Relaxed structures from a DFT study of these cases:
- a 2-atom In cluster on bare MgO(100)
- a single In adatom on bare MgO(100)
- a 3-atom In cluster on bare MgO(100)
- a 4-atom In cluster on bare MgO(100)
- a 5-atom In cluster on bare MgO(100)
- a 6-atom In cluster on bare MgO(100)

They can include metastable forms and reference structures, such as a clean host or a free molecule. Learned potentials proposed many of the starting structures, and made any amorphous part.

A slab (InMg48O48, net moment 1 μB), relaxed in r2SCAN+rVV10 with the first 32 atoms held:
97
Lattice="11.8655 0 0 0 11.8655 0 0 0 22.7" pbc="T T F"
O 1.465 1.476 2
O 4.431 1.476 2
O 7.398 1.476 2
O 10.364 1.476 2
Mg 2.948 2.96 2.04
Mg 5.915 2.96 2.04
Mg 8.881 2.96 2.04
Mg 11.847 2.96 2.04
O 1.465 4.443 2
O 4.431 4.443 2
O 7.398 4.443 2
O 10.364 4.443 2
Mg 2.948 5.926 2.04
Mg 5.915 5.926 2.04
Mg 8.881 5.926 2.04
Mg 11.847 5.926 2.04
O 1.465 7.409 2
O 4.431 7.409 2
O 7.398 7.409 2
O 10.364 7.409 2
Mg 2.948 8.892 2.04
Mg 5.915 8.892 2.04
Mg 8.881 8.892 2.04
Mg 11.847 8.892 2.04
O 1.465 10.376 2
O 4.431 10.376 2
O 7.398 10.376 2
O 10.364 10.376 2
Mg 2.948 11.859 2.04
Mg 5.915 11.859 2.04
Mg 8.881 11.859 2.04
Mg 11.847 11.859 2.04
Mg 1.461 1.478 4.122
Mg 4.439 1.484 4.112
Mg 7.4 1.477 4.12
Mg 10.364 1.476 4.123
O 2.95 2.959 4.117
O 5.916 2.961 4.117
O 8.88 2.96 4.117
O 11.848 2.959 4.119
Mg 1.465 4.443 4.119
Mg 4.432 4.445 4.12
Mg 7.398 4.443 4.118
Mg 10.363 4.441 4.12
O 2.948 5.927 4.119
O 5.915 5.926 4.117
O 8.88 5.925 4.117
O 11.845 5.926 4.117
Mg 1.47 7.407 4.122
Mg 4.431 7.409 4.123
Mg 7.395 7.408 4.12
Mg 10.357 7.402 4.113
O 2.94 8.9 4.137
O 5.914 8.893 4.119
O 8.881 8.89 4.117
O 11.853 8.898 4.122
Mg 1.465 10.376 4.111
Mg 4.433 10.371 4.122
Mg 7.398 10.376 4.119
Mg 10.363 10.38 4.122
O 2.943 11.853 4.122
O 5.914 11.861 4.117
O 8.882 11.858 4.119
O 11.855 11.851 4.137
Mg 2.986 0.031 6.171
O 1.477 1.477 6.227
O 4.44 1.485 6.23
O 7.398 1.477 6.236
O 10.356 1.484 6.23
Mg 2.95 2.969 6.199
Mg 5.918 2.963 6.199
Mg 8.88 2.96 6.201
Mg 11.848 2.961 6.206
O 1.465 4.443 6.235
O 4.432 4.443 6.236
O 7.398 4.443 6.236
O 10.364 4.443 6.236
Mg 2.947 5.924 6.206
Mg 5.915 5.926 6.201
Mg 8.877 5.923 6.2
Mg 11.845 5.917 6.2
O 1.453 7.409 6.227
O 4.439 7.401 6.23
O 7.398 7.409 6.236
O 10.356 7.401 6.23
Mg 5.917 8.893 6.206
Mg 8.872 8.89 6.2
Mg 11.809 8.854 6.171
O 4.432 10.388 6.227
O 7.398 10.376 6.235
O 10.364 10.363 6.227
Mg 5.923 11.861 6.199
Mg 8.879 11.858 6.206
Mg 11.818 0.023 6.255
Mg 2.978 8.863 6.255
O 1.465 10.376 6.329
In 1.465 10.375 8.718

A slab (InMg48O48, net moment 1 μB), relaxed in PBEsol with the first 32 atoms held:
97
Lattice="11.8655 0 0 0 11.8655 0 0 0 22.7" pbc="T T F"
O 1.465 1.476 2
O 4.431 1.476 2
O 7.398 1.476 2
O 10.364 1.476 2
Mg 2.948 2.96 2.04
Mg 5.915 2.96 2.04
Mg 8.881 2.96 2.04
Mg 11.847 2.96 2.04
O 1.465 4.443 2
O 4.431 4.443 2
O 7.398 4.443 2
O 10.364 4.443 2
Mg 2.948 5.926 2.04
Mg 5.915 5.926 2.04
Mg 8.881 5.926 2.04
Mg 11.847 5.926 2.04
O 1.465 7.409 2
O 4.431 7.409 2
O 7.398 7.409 2
O 10.364 7.409 2
Mg 2.948 8.892 2.04
Mg 5.915 8.892 2.04
Mg 8.881 8.892 2.04
Mg 11.847 8.892 2.04
O 1.465 10.376 2
O 4.431 10.376 2
O 7.398 10.376 2
O 10.364 10.376 2
Mg 2.948 11.859 2.04
Mg 5.915 11.859 2.04
Mg 8.881 11.859 2.04
Mg 11.847 11.859 2.04
Mg 1.461 1.478 4.136
Mg 4.439 1.484 4.127
Mg 7.4 1.477 4.134
Mg 10.364 1.476 4.138
O 2.95 2.959 4.13
O 5.916 2.961 4.131
O 8.88 2.96 4.131
O 11.848 2.959 4.133
Mg 1.465 4.443 4.133
Mg 4.432 4.445 4.134
Mg 7.398 4.443 4.133
Mg 10.363 4.441 4.134
O 2.948 5.927 4.133
O 5.915 5.926 4.131
O 8.88 5.925 4.131
O 11.845 5.926 4.131
Mg 1.47 7.407 4.137
Mg 4.431 7.409 4.138
Mg 7.395 7.408 4.134
Mg 10.357 7.402 4.127
O 5.914 8.893 4.133
O 8.881 8.89 4.131
O 11.853 8.898 4.136
Mg 1.465 10.376 4.125
Mg 4.433 10.371 4.136
Mg 7.398 10.376 4.133
Mg 10.363 10.38 4.137
O 2.943 11.853 4.136
O 5.914 11.861 4.13
O 8.882 11.858 4.133
O 2.94 8.9 4.151
O 11.855 11.851 4.151
Mg 2.986 0.031 6.197
Mg 2.95 2.969 6.225
Mg 5.918 2.963 6.225
Mg 8.88 2.96 6.227
Mg 11.848 2.961 6.231
Mg 2.947 5.924 6.231
Mg 5.915 5.926 6.227
Mg 8.877 5.923 6.225
Mg 11.845 5.917 6.225
Mg 5.917 8.893 6.231
Mg 8.872 8.89 6.225
Mg 11.809 8.854 6.197
Mg 5.923 11.861 6.225
Mg 8.879 11.858 6.231
Mg 11.818 0.023 6.281
O 1.477 1.477 6.258
O 4.44 1.485 6.261
O 7.398 1.477 6.266
O 10.356 1.484 6.261
O 1.465 4.443 6.266
O 4.432 4.443 6.266
O 7.398 4.443 6.267
O 10.364 4.443 6.266
O 1.453 7.409 6.258
O 4.439 7.401 6.261
O 7.398 7.409 6.266
O 10.356 7.401 6.261
Mg 2.978 8.863 6.28
O 4.432 10.388 6.257
O 7.398 10.376 6.266
O 10.364 10.363 6.258
O 1.465 10.376 6.359
In 1.465 10.375 8.746

A slab (InMg48O48, net moment 1 μB), relaxed in rev-vdW-DF2 with the first 32 atoms held:
97
Lattice="11.8655 0 0 0 11.8655 0 0 0 22.7" pbc="T T F"
O 1.465 1.476 2
O 4.431 1.476 2
O 7.398 1.476 2
O 10.364 1.476 2
Mg 2.948 2.96 2.04
Mg 5.915 2.96 2.04
Mg 8.881 2.96 2.04
Mg 11.847 2.96 2.04
O 1.465 4.443 2
O 4.431 4.443 2
O 7.398 4.443 2
O 10.364 4.443 2
Mg 2.948 5.926 2.04
Mg 5.915 5.926 2.04
Mg 8.881 5.926 2.04
Mg 11.847 5.926 2.04
O 1.465 7.409 2
O 4.431 7.409 2
O 7.398 7.409 2
O 10.364 7.409 2
Mg 2.948 8.892 2.04
Mg 5.915 8.892 2.04
Mg 8.881 8.892 2.04
Mg 11.847 8.892 2.04
O 1.465 10.376 2
O 4.431 10.376 2
O 7.398 10.376 2
O 10.364 10.376 2
Mg 2.948 11.859 2.04
Mg 5.915 11.859 2.04
Mg 8.881 11.859 2.04
Mg 11.847 11.859 2.04
Mg 4.438 1.483 4.143
O 2.95 2.959 4.148
O 5.916 2.961 4.148
O 8.881 2.96 4.149
Mg 1.465 4.443 4.15
Mg 7.398 4.443 4.149
O 5.915 5.926 4.149
O 8.88 5.925 4.148
O 11.845 5.926 4.148
Mg 10.357 7.402 4.143
O 8.881 8.891 4.148
Mg 1.465 10.376 4.141
Mg 7.398 10.376 4.15
O 5.914 11.86 4.148
Mg 1.46 1.478 4.153
Mg 7.4 1.477 4.15
Mg 10.365 1.476 4.155
O 11.848 2.959 4.15
Mg 4.432 4.445 4.151
Mg 10.363 4.441 4.151
O 2.948 5.926 4.151
Mg 1.47 7.408 4.154
Mg 4.431 7.41 4.155
Mg 7.395 7.408 4.151
O 2.941 8.9 4.167
O 5.914 8.893 4.15
O 11.852 8.897 4.154
Mg 4.433 10.371 4.154
Mg 10.363 10.38 4.154
O 2.943 11.854 4.154
O 8.881 11.858 4.151
O 11.855 11.851 4.168
Mg 2.984 0.029 6.232
Mg 11.811 8.856 6.232
Mg 11.819 0.022 6.321
O 1.476 1.476 6.289
O 4.439 1.484 6.292
O 7.398 1.477 6.297
O 10.357 1.484 6.292
Mg 2.95 2.968 6.263
Mg 5.918 2.963 6.263
Mg 8.88 2.96 6.265
Mg 11.848 2.962 6.27
O 1.465 4.443 6.297
O 4.432 4.443 6.297
O 7.398 4.443 6.297
O 10.364 4.443 6.297
Mg 2.947 5.924 6.27
Mg 5.915 5.926 6.265
Mg 8.878 5.923 6.263
Mg 11.845 5.918 6.263
O 1.454 7.409 6.289
O 4.438 7.402 6.292
O 7.398 7.409 6.297
O 10.356 7.401 6.292
Mg 2.977 8.864 6.321
Mg 5.917 8.893 6.27
Mg 8.872 8.89 6.263
O 4.431 10.387 6.289
O 7.398 10.376 6.297
O 10.364 10.364 6.289
Mg 5.923 11.861 6.263
Mg 8.879 11.858 6.27
O 1.465 10.376 6.399
In 1.465 10.376 8.86

A slab (In2Mg48O48, net moment 2 μB), relaxed in r2SCAN+rVV10 with the first 32 atoms held:
98
Lattice="11.8655 0 0 0 11.8655 0 0 0 22.7" pbc="T T F"
O 1.465 1.476 2
O 4.431 1.476 2
O 7.398 1.476 2
O 10.364 1.476 2
Mg 2.948 2.96 2.04
Mg 5.915 2.96 2.04
Mg 8.881 2.96 2.04
Mg 11.847 2.96 2.04
O 1.465 4.443 2
O 4.431 4.443 2
O 7.398 4.443 2
O 10.364 4.443 2
Mg 2.948 5.926 2.04
Mg 5.915 5.926 2.04
Mg 8.881 5.926 2.04
Mg 11.847 5.926 2.04
O 1.465 7.409 2
O 4.431 7.409 2
O 7.398 7.409 2
O 10.364 7.409 2
Mg 2.948 8.892 2.04
Mg 5.915 8.892 2.04
Mg 8.881 8.892 2.04
Mg 11.847 8.892 2.04
O 1.465 10.376 2
O 4.431 10.376 2
O 7.398 10.376 2
O 10.364 10.376 2
Mg 2.948 11.859 2.04
Mg 5.915 11.859 2.04
Mg 8.881 11.859 2.04
Mg 11.847 11.859 2.04
O 2.943 0 4.126
O 11.852 0 4.126
Mg 1.465 1.475 4.116
Mg 4.436 1.473 4.119
Mg 7.398 1.475 4.118
Mg 10.36 1.473 4.12
O 2.938 2.96 4.137
O 5.914 2.96 4.115
O 8.882 2.96 4.115
O 11.858 2.96 4.136
Mg 1.465 4.444 4.117
Mg 4.436 4.447 4.12
Mg 7.398 4.444 4.118
Mg 10.359 4.446 4.12
O 2.943 5.919 4.126
O 5.915 5.928 4.115
O 8.88 5.928 4.114
O 11.852 5.919 4.126
Mg 1.465 7.411 4.119
Mg 4.435 7.412 4.117
Mg 7.398 7.41 4.118
Mg 10.361 7.412 4.117
O 2.951 8.892 4.113
O 5.917 8.893 4.114
O 8.879 8.893 4.114
O 11.845 8.893 4.112
Mg 1.465 10.373 4.118
Mg 4.435 10.373 4.117
Mg 7.398 10.375 4.118
Mg 10.361 10.373 4.117
O 5.915 11.857 4.114
O 8.88 11.857 4.114
O 4.439 1.468 6.22
O 7.397 1.476 6.232
O 10.356 1.468 6.221
Mg 3.011 2.96 6.218
Mg 5.925 2.96 6.202
Mg 8.87 2.96 6.202
Mg 11.784 2.959 6.218
O 7.398 4.444 6.232
O 4.44 4.451 6.221
O 10.356 4.451 6.22
Mg 5.92 5.928 6.2
Mg 8.875 5.928 6.201
Mg 2.974 5.962 6.21
Mg 11.82 5.962 6.21
O 1.465 7.413 6.215
O 4.438 7.416 6.228
O 7.397 7.409 6.233
O 10.357 7.416 6.228
Mg 2.947 8.892 6.201
Mg 5.918 8.893 6.199
Mg 8.878 8.892 6.199
Mg 11.848 8.893 6.2
O 1.465 10.372 6.215
O 4.438 10.368 6.228
O 7.398 10.375 6.233
O 10.357 10.368 6.228
Mg 2.975 11.823 6.21
Mg 11.821 11.822 6.21
Mg 5.92 11.857 6.2
Mg 8.875 11.856 6.2
O 1.465 1.478 6.294
O 1.465 4.44 6.294
In 1.466 1.459 8.732
In 1.464 4.46 8.731

A slab (In2Mg48O48, net moment 2 μB), relaxed in r2SCAN+rVV10 with the first 32 atoms held:
98
Lattice="11.8655 0 0 0 11.8655 0 0 0 22.7" pbc="T T F"
O 1.465 1.476 2
O 4.431 1.476 2
O 7.398 1.476 2
O 10.364 1.476 2
Mg 2.948 2.96 2.04
Mg 5.915 2.96 2.04
Mg 8.881 2.96 2.04
Mg 11.847 2.96 2.04
O 1.465 4.443 2
O 4.431 4.443 2
O 7.398 4.443 2
O 10.364 4.443 2
Mg 2.948 5.926 2.04
Mg 5.915 5.926 2.04
Mg 8.881 5.926 2.04
Mg 11.847 5.926 2.04
O 1.465 7.409 2
O 4.431 7.409 2
O 7.398 7.409 2
O 10.364 7.409 2
Mg 2.948 8.892 2.04
Mg 5.915 8.892 2.04
Mg 8.881 8.892 2.04
Mg 11.847 8.892 2.04
O 1.465 10.376 2
O 4.431 10.376 2
O 7.398 10.376 2
O 10.364 10.376 2
Mg 2.948 11.859 2.04
Mg 5.915 11.859 2.04
Mg 8.881 11.859 2.04
Mg 11.847 11.859 2.04
Mg 1.468 1.48 4.119
Mg 4.431 1.477 4.119
Mg 7.395 1.479 4.119
Mg 10.364 1.478 4.121
O 2.95 2.96 4.117
O 5.913 2.959 4.117
O 8.878 2.959 4.116
O 11.85 2.96 4.115
Mg 1.468 4.44 4.119
Mg 4.431 4.442 4.12
Mg 7.394 4.44 4.12
Mg 10.364 4.44 4.121
O 2.949 5.925 4.117
O 5.914 5.924 4.117
O 8.886 5.933 4.128
O 11.842 5.933 4.128
Mg 1.47 7.405 4.12
Mg 4.431 7.408 4.12
Mg 7.393 7.406 4.122
Mg 10.364 7.407 4.118
O 2.947 8.893 4.118
O 5.916 8.892 4.118
O 8.892 8.891 4.14
O 11.836 8.892 4.14
Mg 1.47 10.381 4.121
Mg 4.432 10.377 4.12
Mg 7.394 10.379 4.122
Mg 10.364 10.377 4.119
O 2.949 11.861 4.117
O 5.914 11.86 4.117
O 8.886 11.851 4.128
O 11.843 11.853 4.127
Mg 0.01 0.03 6.216
Mg 8.855 0.028 6.215
O 1.472 1.484 6.232
O 4.431 1.477 6.236
O 7.391 1.483 6.232
O 10.364 1.478 6.22
Mg 2.951 2.96 6.203
Mg 5.911 2.959 6.203
Mg 8.881 2.959 6.205
Mg 11.847 2.96 6.206
O 1.472 4.436 6.231
O 4.431 4.443 6.237
O 7.391 4.436 6.232
O 10.364 4.44 6.219
Mg 0.007 5.89 6.217
Mg 2.954 5.924 6.205
Mg 5.908 5.923 6.205
Mg 8.853 5.889 6.215
O 1.472 7.402 6.223
O 4.432 7.409 6.236
O 7.391 7.401 6.225
Mg 0.044 8.895 6.218
Mg 2.958 8.894 6.208
Mg 5.904 8.892 6.207
Mg 8.819 8.891 6.224
O 1.473 10.385 6.222
O 4.432 10.376 6.236
O 7.391 10.383 6.225
Mg 2.954 11.862 6.204
Mg 5.909 11.861 6.205
O 10.363 7.41 6.3
O 10.365 10.372 6.301
In 10.374 7.395 8.742
In 10.377 10.391 8.746

A slab (In2Mg48O48, net moment 2 μB), relaxed in PBEsol with the first 32 atoms held:
98
Lattice="11.8655 0 0 0 11.8655 0 0 0 22.7" pbc="T T F"
O 1.465 1.476 2
O 4.431 1.476 2
O 7.398 1.476 2
O 10.364 1.476 2
Mg 2.948 2.96 2.04
Mg 5.915 2.96 2.04
Mg 8.881 2.96 2.04
Mg 11.847 2.96 2.04
O 1.465 4.443 2
O 4.431 4.443 2
O 7.398 4.443 2
O 10.364 4.443 2
Mg 2.948 5.926 2.04
Mg 5.915 5.926 2.04
Mg 8.881 5.926 2.04
Mg 11.847 5.926 2.04
O 1.465 7.409 2
O 4.431 7.409 2
O 7.398 7.409 2
O 10.364 7.409 2
Mg 2.948 8.892 2.04
Mg 5.915 8.892 2.04
Mg 8.881 8.892 2.04
Mg 11.847 8.892 2.04
O 1.465 10.376 2
O 4.431 10.376 2
O 7.398 10.376 2
O 10.364 10.376 2
Mg 2.948 11.859 2.04
Mg 5.915 11.859 2.04
Mg 8.881 11.859 2.04
Mg 11.847 11.859 2.04
Mg 1.468 1.479 4.133
Mg 4.431 1.477 4.133
Mg 7.395 1.479 4.133
Mg 10.364 1.478 4.136
O 2.95 2.96 4.13
O 5.913 2.96 4.129
O 8.878 2.96 4.128
O 11.85 2.96 4.128
Mg 1.468 4.44 4.133
Mg 4.431 4.442 4.133
Mg 7.395 4.44 4.133
Mg 10.364 4.441 4.136
O 2.949 5.924 4.13
O 5.914 5.924 4.13
O 8.885 5.932 4.142
O 11.843 5.932 4.142
Mg 1.468 7.406 4.136
Mg 4.431 7.408 4.134
Mg 7.394 7.406 4.136
Mg 10.364 7.408 4.132
O 2.948 8.892 4.131
O 5.915 8.892 4.131
Mg 1.469 10.379 4.136
Mg 4.431 10.376 4.133
Mg 7.394 10.379 4.136
Mg 10.364 10.377 4.132
O 2.949 11.86 4.13
O 5.914 11.86 4.13
O 8.885 11.852 4.142
O 11.843 11.853 4.142
O 8.891 8.892 4.153
O 11.837 8.892 4.153
Mg 0.009 0.029 6.245
Mg 8.854 0.028 6.244
O 10.364 1.481 6.249
Mg 2.951 2.96 6.227
Mg 5.911 2.959 6.227
Mg 8.881 2.959 6.23
Mg 11.848 2.96 6.23
O 10.364 4.438 6.249
Mg 0.008 5.891 6.245
Mg 2.954 5.923 6.229
Mg 5.909 5.923 6.229
Mg 8.854 5.89 6.244
Mg 2.958 8.893 6.232
Mg 5.904 8.892 6.231
Mg 2.954 11.862 6.229
Mg 5.909 11.862 6.229
O 1.472 1.484 6.261
O 4.431 1.477 6.266
O 7.39 1.484 6.261
O 1.472 4.435 6.261
O 4.431 4.443 6.266
O 7.39 4.435 6.261
O 1.475 7.401 6.253
O 4.431 7.409 6.266
O 7.388 7.4 6.254
O 10.364 7.409 6.323
Mg 0.044 8.893 6.252
Mg 8.819 8.892 6.253
O 1.475 10.384 6.253
O 4.431 10.376 6.266
O 7.388 10.384 6.254
O 10.364 10.375 6.322
In 10.367 7.397 8.771
In 10.366 10.387 8.771

A slab (In2Mg48O48, net moment 2 μB), relaxed in rev-vdW-DF2 with the first 32 atoms held:
98
Lattice="11.8655 0 0 0 11.8655 0 0 0 22.7" pbc="T T F"
O 1.465 1.476 2
O 4.431 1.476 2
O 7.398 1.476 2
O 10.364 1.476 2
Mg 2.948 2.96 2.04
Mg 5.915 2.96 2.04
Mg 8.881 2.96 2.04
Mg 11.847 2.96 2.04
O 1.465 4.443 2
O 4.431 4.443 2
O 7.398 4.443 2
O 10.364 4.443 2
Mg 2.948 5.926 2.04
Mg 5.915 5.926 2.04
Mg 8.881 5.926 2.04
Mg 11.847 5.926 2.04
O 1.465 7.409 2
O 4.431 7.409 2
O 7.398 7.409 2
O 10.364 7.409 2
Mg 2.948 8.892 2.04
Mg 5.915 8.892 2.04
Mg 8.881 8.892 2.04
Mg 11.847 8.892 2.04
O 1.465 10.376 2
O 4.431 10.376 2
O 7.398 10.376 2
O 10.364 10.376 2
Mg 2.948 11.859 2.04
Mg 5.915 11.859 2.04
Mg 8.881 11.859 2.04
Mg 11.847 11.859 2.04
Mg 1.468 1.479 4.149
Mg 4.431 1.477 4.149
Mg 7.395 1.479 4.149
O 2.95 2.96 4.147
O 5.913 2.96 4.147
O 8.878 2.96 4.145
O 11.85 2.96 4.145
Mg 1.468 4.441 4.149
Mg 4.431 4.442 4.149
Mg 7.395 4.44 4.149
O 2.949 5.925 4.148
O 5.914 5.925 4.147
Mg 4.431 7.409 4.15
Mg 10.364 7.408 4.148
O 2.947 8.892 4.148
O 5.915 8.892 4.148
Mg 4.431 10.376 4.15
Mg 10.364 10.377 4.148
O 2.949 11.86 4.148
O 5.914 11.86 4.148
Mg 10.364 1.478 4.151
Mg 10.364 4.441 4.151
O 8.885 5.932 4.157
O 11.843 5.932 4.157
Mg 1.468 7.406 4.153
Mg 7.395 7.406 4.153
O 8.891 8.892 4.169
O 11.837 8.892 4.17
Mg 1.468 10.379 4.153
Mg 7.395 10.378 4.153
O 8.885 11.853 4.158
O 11.843 11.853 4.157
Mg 0.006 0.026 6.276
Mg 8.857 0.026 6.276
O 1.471 1.483 6.291
O 4.431 1.477 6.296
O 7.392 1.483 6.291
O 10.364 1.48 6.278
Mg 2.95 2.96 6.264
Mg 5.912 2.959 6.264
Mg 8.881 2.959 6.266
Mg 11.847 2.96 6.266
O 1.471 4.437 6.291
O 4.431 4.443 6.296
O 7.392 4.437 6.291
O 10.364 4.439 6.278
Mg 0.005 5.893 6.276
Mg 2.953 5.924 6.266
Mg 5.909 5.924 6.266
Mg 8.857 5.893 6.276
O 1.472 7.402 6.285
O 4.431 7.409 6.296
O 7.391 7.402 6.285
Mg 0.036 8.893 6.285
Mg 2.957 8.893 6.269
Mg 5.906 8.892 6.269
Mg 8.827 8.892 6.285
O 1.472 10.383 6.285
O 4.431 10.376 6.295
O 7.391 10.382 6.285
Mg 2.953 11.861 6.266
Mg 5.909 11.861 6.266
O 10.364 7.41 6.359
O 10.364 10.375 6.359
In 10.366 7.354 8.888
In 10.363 10.431 8.89

A slab (In3Mg48O48, net moment 1 μB), relaxed in r2SCAN+rVV10 with the first 32 atoms held:
99
Lattice="11.8655 0 0 0 11.8655 0 0 0 22.7" pbc="T T F"
O 1.465 1.476 2
O 4.431 1.476 2
O 7.398 1.476 2
O 10.364 1.476 2
Mg 2.948 2.96 2.04
Mg 5.915 2.96 2.04
Mg 8.881 2.96 2.04
Mg 11.847 2.96 2.04
O 1.465 4.443 2
O 4.431 4.443 2
O 7.398 4.443 2
O 10.364 4.443 2
Mg 2.948 5.926 2.04
Mg 5.915 5.926 2.04
Mg 8.881 5.926 2.04
Mg 11.847 5.926 2.04
O 1.465 7.409 2
O 4.431 7.409 2
O 7.398 7.409 2
O 10.364 7.409 2
Mg 2.948 8.892 2.04
Mg 5.915 8.892 2.04
Mg 8.881 8.892 2.04
Mg 11.847 8.892 2.04
O 1.465 10.376 2
O 4.431 10.376 2
O 7.398 10.376 2
O 10.364 10.376 2
Mg 2.948 11.859 2.04
Mg 5.915 11.859 2.04
Mg 8.881 11.859 2.04
Mg 11.847 11.859 2.04
Mg 1.462 1.481 4.117
Mg 4.428 1.483 4.119
Mg 7.401 1.482 4.12
Mg 10.368 1.481 4.117
O 2.945 2.96 4.113
O 5.915 2.959 4.114
O 8.884 2.96 4.113
O 11.847 2.961 4.114
Mg 1.464 4.443 4.118
Mg 4.431 4.443 4.118
Mg 7.399 4.443 4.118
Mg 10.365 4.443 4.118
O 2.945 5.925 4.113
O 5.915 5.927 4.114
O 8.884 5.926 4.113
O 11.847 5.925 4.114
Mg 1.462 7.405 4.117
Mg 4.428 7.403 4.119
Mg 7.401 7.403 4.12
Mg 10.367 7.405 4.117
O 2.956 8.899 4.128
O 5.915 8.905 4.141
O 8.873 8.899 4.128
O 11.847 8.891 4.114
Mg 1.464 10.376 4.12
Mg 4.432 10.376 4.115
Mg 7.397 10.376 4.115
Mg 10.366 10.376 4.12
O 5.915 11.846 4.141
O 2.956 11.852 4.128
O 8.873 11.852 4.128
O 11.847 11.86 4.114
Mg 2.91 0.028 6.211
Mg 8.92 0.028 6.212
Mg 5.914 0.074 6.227
O 1.456 1.484 6.227
O 4.421 1.488 6.212
O 7.407 1.488 6.212
O 10.373 1.484 6.227
Mg 2.947 2.967 6.201
Mg 5.915 2.973 6.205
Mg 8.883 2.967 6.201
Mg 11.847 2.963 6.2
O 1.464 4.443 6.231
O 4.431 4.443 6.229
O 7.398 4.443 6.229
O 10.365 4.443 6.231
Mg 2.946 5.918 6.201
Mg 5.914 5.913 6.205
Mg 8.882 5.918 6.201
Mg 11.847 5.922 6.2
O 1.456 7.401 6.227
O 4.421 7.397 6.212
O 7.408 7.397 6.212
O 10.372 7.402 6.228
Mg 5.915 8.812 6.227
Mg 2.91 8.857 6.212
Mg 8.919 8.857 6.212
Mg 11.847 8.892 6.202
O 1.464 10.376 6.22
O 10.365 10.375 6.22
Mg 11.847 11.859 6.202
O 4.437 10.376 6.31
O 7.392 10.376 6.31
In 4.416 10.376 8.678
In 7.412 10.375 8.678
In 5.915 10.373 11.095

A slab (In3Mg48O48, net moment 1 μB), relaxed in r2SCAN+rVV10 with the first 32 atoms held:
99
Lattice="11.8655 0 0 0 11.8655 0 0 0 22.7" pbc="T T F"
O 1.465 1.476 2
O 4.431 1.476 2
O 7.398 1.476 2
O 10.364 1.476 2
Mg 2.948 2.96 2.04
Mg 5.915 2.96 2.04
Mg 8.881 2.96 2.04
Mg 11.847 2.96 2.04
O 1.465 4.443 2
O 4.431 4.443 2
O 7.398 4.443 2
O 10.364 4.443 2
Mg 2.948 5.926 2.04
Mg 5.915 5.926 2.04
Mg 8.881 5.926 2.04
Mg 11.847 5.926 2.04
O 1.465 7.409 2
O 4.431 7.409 2
O 7.398 7.409 2
O 10.364 7.409 2
Mg 2.948 8.892 2.04
Mg 5.915 8.892 2.04
Mg 8.881 8.892 2.04
Mg 11.847 8.892 2.04
O 1.465 10.376 2
O 4.431 10.376 2
O 7.398 10.376 2
O 10.364 10.376 2
Mg 2.948 11.859 2.04
Mg 5.915 11.859 2.04
Mg 8.881 11.859 2.04
Mg 11.847 11.859 2.04
Mg 1.468 1.48 4.118
Mg 4.43 1.477 4.12
Mg 7.394 1.478 4.122
Mg 10.369 1.481 4.118
O 2.95 2.961 4.117
O 5.912 2.958 4.117
O 8.878 2.959 4.115
O 11.851 2.962 4.114
Mg 1.466 4.442 4.121
Mg 4.429 4.441 4.119
Mg 7.394 4.438 4.116
Mg 10.366 4.441 4.121
O 2.946 5.924 4.117
O 5.913 5.924 4.116
O 8.884 5.933 4.127
O 11.841 5.934 4.13
Mg 1.467 7.405 4.122
Mg 4.426 7.405 4.116
Mg 7.393 7.404 4.122
Mg 10.367 7.406 4.118
O 2.948 8.889 4.115
O 5.922 8.896 4.127
O 8.885 8.896 4.142
O 11.837 8.891 4.133
Mg 1.47 10.381 4.118
Mg 4.43 10.378 4.12
Mg 7.395 10.379 4.118
Mg 10.369 10.38 4.121
O 8.879 11.848 4.134
O 2.951 11.862 4.114
O 5.922 11.853 4.13
O 11.845 11.856 4.125
Mg 0.016 0.028 6.225
Mg 5.886 0.011 6.23
Mg 8.887 0.056 6.212
O 1.473 1.485 6.226
O 4.428 1.48 6.233
O 7.394 1.479 6.228
O 10.37 1.488 6.211
Mg 2.948 2.96 6.205
Mg 5.911 2.96 6.205
Mg 8.883 2.963 6.205
Mg 11.848 2.962 6.205
O 1.468 4.44 6.233
O 4.43 4.442 6.234
O 7.39 4.435 6.227
O 10.362 4.441 6.216
Mg -0.001 5.898 6.231
Mg 2.948 5.923 6.205
Mg 5.906 5.917 6.203
Mg 8.855 5.882 6.207
O 1.468 7.405 6.227
O 4.423 7.401 6.227
O 7.388 7.4 6.222
Mg 0.044 8.898 6.213
Mg 2.952 8.894 6.205
Mg 5.871 8.867 6.207
Mg 8.858 8.87 6.217
O 1.476 10.381 6.211
O 4.43 10.373 6.215
Mg 2.95 11.859 6.205
O 10.365 7.414 6.298
O 7.402 10.377 6.298
O 10.37 10.381 6.26
In 10.411 10.423 8.703
In 10.106 7.439 8.779
In 7.425 10.12 8.776
